Relaxed point defects in CoIr2 (Immm)

Each is one defect in a periodic cell, named by the atoms that it adds and removes. Nearby atoms may have rearranged, and its site needn't be the most stable one. Unless it was free, the lattice is the bulk crystal's, which may come from another functional.

Mg in place of one Co atom (Co18Ir38Mg, net moment 29.4 μB), relaxed in r2SCAN:
57
Lattice="-5.3606 0 7.9203 -6.7007 -5.5815 -3.9601 -1.3401 -9.3025 3.9601" pbc="T T T"
Ir -6.698 -9.306 -1.297
Ir -6.703 -5.583 -1.274
Co -8.043 -11.176 0.004
Co -8.041 -7.445 0.002
Co -5.361 -7.441 0.001
Co -5.361 -3.721 0.002
Co -2.685 -3.722 -0.003
Mg 0 0 0
Ir -6.689 -12.993 1.317
Ir -9.373 -9.316 1.298
Ir -6.696 -9.307 1.301
Ir -4.009 -9.3 1.32
Ir -9.391 -5.58 1.312
Ir -6.708 -5.58 1.312
Ir -4.032 -5.573 1.289
Ir -4.019 -1.868 1.31
Ir -1.358 -1.894 1.321
Ir -10.703 -7.476 2.64
Ir -2.695 -7.409 2.639
Ir -8.04 -11.162 2.662
Ir -5.354 -11.156 2.666
Ir -8.04 -7.451 2.654
Ir -5.36 -7.44 2.657
Ir -5.364 -3.722 2.66
Ir -2.686 -3.737 2.662
Co -9.381 -13.024 3.959
Co -9.382 -9.303 3.966
Co -6.692 -9.299 3.966
Co -4.091 -9.301 3.965
Co -9.31 -5.583 3.955
Co -6.709 -5.585 3.955
Co -4.02 -5.581 3.954
Co -4.02 -1.86 3.961
Ir -8.037 -11.162 5.26
Ir -10.715 -11.148 5.258
Ir -10.706 -7.475 5.281
Ir -8.042 -7.444 5.264
Ir -5.361 -7.433 5.266
Ir -2.698 -7.408 5.28
Ir -8.047 -3.728 5.254
Ir -5.361 -3.722 5.258
Ir -12.044 -12.99 6.599
Ir -9.382 -13.016 6.61
Ir -9.37 -9.311 6.631
Ir -6.694 -9.304 6.608
Ir -4.011 -9.304 6.608
Ir -9.392 -5.584 6.601
Ir -6.706 -5.577 6.619
Ir -4.028 -5.568 6.623
Ir -6.713 -1.891 6.603
Co -10.716 -11.162 7.923
Co -8.04 -11.163 7.918
Co -8.04 -7.443 7.919
Co -5.36 -7.44 7.919
Co -5.359 -3.708 7.916
Ir -6.698 -9.301 9.194
Ir -6.703 -5.578 9.218

Mg in place of one Ir atom (Co19Ir37Mg, net moment 31.5 μB), relaxed in r2SCAN:
57
Lattice="-5.3606 0 7.9203 -6.7007 -5.5815 -3.9601 -1.3401 -9.3025 3.9601" pbc="T T T"
Ir -6.698 -9.268 -1.303
Mg -6.696 -5.579 -1.298
Co -8.036 -11.162 -0.005
Co -8.086 -7.465 0.029
Co -5.31 -7.464 0.031
Co -5.311 -3.696 0.025
Co -2.676 -3.718 -0.001
Ir -6.692 -13.002 1.293
Ir -9.376 -9.309 1.31
Ir -6.698 -9.303 1.307
Ir -4.014 -9.3 1.308
Ir -9.36 -5.58 1.292
Ir -6.698 -5.58 1.335
Ir -4.033 -5.58 1.285
Ir -1.338 -1.877 1.298
Ir -2.673 -7.436 2.65
Ir -8.033 -11.194 2.654
Ir -5.351 -11.164 2.664
Ir -10.715 -7.438 2.652
Ir -8.038 -7.447 2.659
Ir -5.355 -7.449 2.659
Ir -8.042 -3.712 2.661
Ir -5.356 -3.713 2.653
Ir -2.681 -3.72 2.664
Co -9.425 -12.995 3.992
Co -9.377 -9.306 3.963
Co -6.696 -9.303 3.955
Co -3.989 -9.3 3.984
Co -9.394 -5.576 3.976
Co -6.702 -5.579 3.964
Co -4.022 -5.585 3.958
Co -4.013 -1.856 3.96
Ir -10.72 -11.152 5.27
Ir -8.046 -11.164 5.257
Ir -5.354 -11.158 5.27
Ir -10.714 -7.459 5.256
Ir -8.042 -7.437 5.264
Ir -5.349 -7.442 5.267
Ir -2.679 -7.419 5.255
Ir -8.039 -3.717 5.266
Ir -5.35 -3.714 5.26
Ir -12.06 -13.022 6.611
Ir -9.367 -9.295 6.624
Ir -6.703 -9.299 6.615
Ir -4.031 -9.299 6.611
Ir -9.36 -5.58 6.606
Ir -6.689 -5.578 6.616
Ir -4.025 -5.584 6.623
Ir -6.693 -1.86 6.61
Co -10.722 -11.155 7.923
Co -8.031 -11.163 7.915
Co -8.035 -7.438 7.916
Co -5.361 -7.44 7.918
Co -5.353 -3.711 7.922
Ir -6.694 -9.301 9.229
Ir -6.695 -5.572 9.231
Co -6.693 -9.298 11.83
